Relaxed surfaces of MoGeSi (P4/nmm)

Miller indices refer to the conventional cell with roughly a = 3.4 Å, c = 7.7 Å. A slab's termination, or an adsorbate's site, needn't be the most stable one. Unless it was free, the lattice is the bulk crystal's, which may come from another functional.

A (001) slab (4 Ge, 4 Mo and 4 Si atoms), relaxed in r2SCAN:
12
Lattice="3.4208 0 0 0 3.4208 0 0 0 28.3572" pbc="T T F"
Ge 2.566 2.566 7.441
Mo 0.855 0.855 8.472
Si 2.566 0.855 10.342
Si 0.855 2.566 10.342
Mo 2.566 2.566 12.221
Ge 0.855 0.855 13.377
Ge 2.566 2.566 14.98
Mo 0.855 0.855 16.137
Si 2.566 0.855 18.015
Si 0.855 2.566 18.015
Mo 2.566 2.566 19.885
Ge 0.855 0.855 20.916
